Relaxed structures: In0.5625Al0.25Ga0.1875As/In0.375Ga0.625As0.8125Sb0.1875 on InP(001)

Each layer is strained to the substrate's lattice, and an alloy is one quasirandom cell.

A superlattice of the two layers (Al6As44Ga19In23Sb4), relaxed in r2SCAN:
96
Lattice="8.3226 0 0 0 8.3226 0 0 0 35.4603" pbc="T T T"
In 8.294 0.024 0.62
Al 4.184 0.134 0.706
In 8.297 4.141 0.664
Al 4.179 4.027 0.751
As 2.157 0.055 2.072
As 2.165 4.113 2.129
As 6.149 4.207 2.214
As 6.161 8.284 2.163
In 2.131 6.267 3.62
Ga 6.186 6.266 3.605
In 2.107 2.059 3.731
In 6.221 2.062 3.73
As 8.211 6.248 5.018
As 0.002 2.083 5.246
As 4.272 6.346 5.16
As 4.164 1.977 5.334
In 4.198 4.211 6.689
In 8.274 4.232 6.708
Al 4.199 8.274 6.701
In 8.279 8.259 6.71
As 2.189 8.203 8.117
As 2.091 4.27 8.213
As 6.127 8.316 8.237
As 6.219 4.163 8.334
In 2.14 2.051 9.628
Al 6.194 2.056 9.642
Ga 2.137 6.262 9.616
Ga 6.192 6.263 9.632
As 0.005 6.271 10.878
As 8.219 2.056 11.002
As 4.163 6.253 11.076
As 4.28 2.068 11.199
Al 4.192 4.206 12.482
In 8.28 4.212 12.48
Al 4.194 8.277 12.526
In 8.284 8.275 12.534
As 2.185 4.193 13.867
As 2.182 8.299 13.921
As 6.123 4.302 13.995
As 6.134 8.186 14.043
In 2.149 2.105 15.421
In 6.181 2.099 15.416
In 2.134 6.225 15.515
Ga 6.183 6.227 15.547
As 0 2.167 16.878
As 8.231 6.157 16.942
As 4.17 2.083 17.067
As 4.248 6.249 17.095
Ga 8.295 4.113 18.338
In 8.309 0.044 18.397
Ga 4.188 4.138 18.419
Ga 4.182 0.036 18.451
As 2.06 4.079 19.699
As 6.264 4.065 19.78
As 2.174 0.108 19.864
As 6.156 0.124 19.903
In 2.042 6.195 21.225
Ga 6.213 2.134 21.326
Ga 2.116 2.157 21.26
In 6.291 6.222 21.273
As 0.027 2.117 22.608
As 4.139 2.224 22.763
As 0.026 6.227 22.838
Sb 4.145 6.138 22.968
In 0.088 0.079 24.251
In 0.009 4.095 24.343
In 4.06 0.158 24.383
Ga 4.153 4.038 24.464
As 2.147 4.103 25.892
As 6.176 4.089 25.886
As 2.029 0.034 26.008
Sb 6.281 0.023 25.992
Ga 6.302 6.089 27.337
Ga 2.028 6.191 27.273
Ga 2.086 2.11 27.356
Ga 6.231 2.188 27.432
As 0.017 2.203 28.692
As 0.02 6.097 28.739
As 4.142 2.104 28.776
Sb 4.147 6.226 28.841
In 0 0.037 30.152
Ga 0.029 4.092 30.217
Ga 4.16 0.138 30.255
Ga 4.136 4.031 30.283
As 2.073 4.026 31.643
As 6.252 4.031 31.583
As 2.155 0.141 31.672
As 6.167 0.134 31.658
In 2.073 6.235 33.044
In 6.25 6.222 33.024
Ga 6.224 2.106 33.138
Ga 2.106 2.094 33.186
As 8.304 2.093 34.481
As 4.191 2.1 34.642
As 8.316 6.233 34.578
Sb 4.168 6.226 34.802
